Relaxed structures: Li5IrO4

In Li5IrO4, every Ir atom was replaced by Ru, Rh or Sb. Each began in the structure of Li5IrO4, and the atoms and the lattice relaxed within its symmetry.

Li5IrO4 (C2/m), spin-polarized, relaxed in LDA (SIESTA):
{"group": "C2/m", "cell": {"a": 4.685, "b": 9.073, "c": 4.698, "beta": 105.2}, "sites": [["Ir", "2d", 0, 0.5, 0.5], ["Li", "2a", 0, 0, 0], ["Li", "4g", 0, 0.2924, 0], ["Li", "4h", 0, 0.1959, 0.5], ["O", "8j", 0.2429, 0.3507, 0.7472]]}

Li5RuO4 (C2/m), spin-polarized, relaxed in PBEsol (VASP):
{"group": "C2/m", "cell": {"a": 4.725, "b": 9.247, "c": 4.735, "beta": 105.02}, "sites": [["Li", "2a", 0, 0, 0], ["Li", "4g", 0, 0.2862, 0], ["Li", "4h", 0, 0.2017, 0.5], ["O", "8j", 0.2378, 0.3529, 0.7451], ["Ru", "2d", 0, 0.5, 0.5]]}

Li5RuO4 (C2/m), spin-polarized, relaxed in LDA (SIESTA):
{"group": "C2/m", "cell": {"a": 4.692, "b": 9.119, "c": 4.701, "beta": 105.31}, "sites": [["Li", "2a", 0, 0, 0], ["Li", "4g", 0, 0.2897, 0], ["Li", "4h", 0, 0.1988, 0.5], ["O", "8j", 0.2396, 0.3516, 0.7457], ["Ru", "2d", 0, 0.5, 0.5]]}

Li5RhO4 (C2/m), spin-polarized, relaxed in PBEsol (VASP):
{"group": "C2/m", "cell": {"a": 4.707, "b": 9.221, "c": 4.715, "beta": 105.0}, "sites": [["Li", "2a", 0, 0, 0], ["Li", "4g", 0, 0.2873, 0], ["Li", "4h", 0, 0.2019, 0.5], ["O", "8j", 0.2406, 0.3525, 0.7457], ["Rh", "2d", 0, 0.5, 0.5]]}

Li5RhO4 (C2/m), spin-polarized, relaxed in LDA (SIESTA):
{"group": "C2/m", "cell": {"a": 4.674, "b": 9.102, "c": 4.68, "beta": 105.22}, "sites": [["Li", "2a", 0, 0, 0], ["Li", "4g", 0, 0.2907, 0], ["Li", "4h", 0, 0.1994, 0.5], ["O", "8j", 0.2421, 0.3512, 0.7464], ["Rh", "2d", 0, 0.5, 0.5]]}

Li5SbO4 (C2/m), unstable to distortion according to a learned potential, relaxed in PBEsol (VASP):
{"group": "C2/m", "cell": {"a": 4.777, "b": 9.95, "c": 4.746, "beta": 100.69}, "sites": [["Li", "2a", 0, 0, 0], ["Li", "4g", 0, 0.2728, 0], ["Li", "4h", 0, 0.2146, 0.5], ["O", "8j", 0.2476, 0.3499, 0.7514], ["Sb", "2d", 0, 0.5, 0.5]]}

Li5SbO4 (C2/m), unstable to distortion according to a learned potential, relaxed in LDA (SIESTA):
{"group": "C2/m", "cell": {"a": 4.747, "b": 9.924, "c": 4.712, "beta": 100.01}, "sites": [["Li", "2a", 0, 0, 0], ["Li", "4g", 0, 0.2746, 0], ["Li", "4h", 0, 0.2143, 0.5], ["O", "8j", 0.2488, 0.1516, 0.2459], ["Sb", "2d", 0, 0.5, 0.5]]}
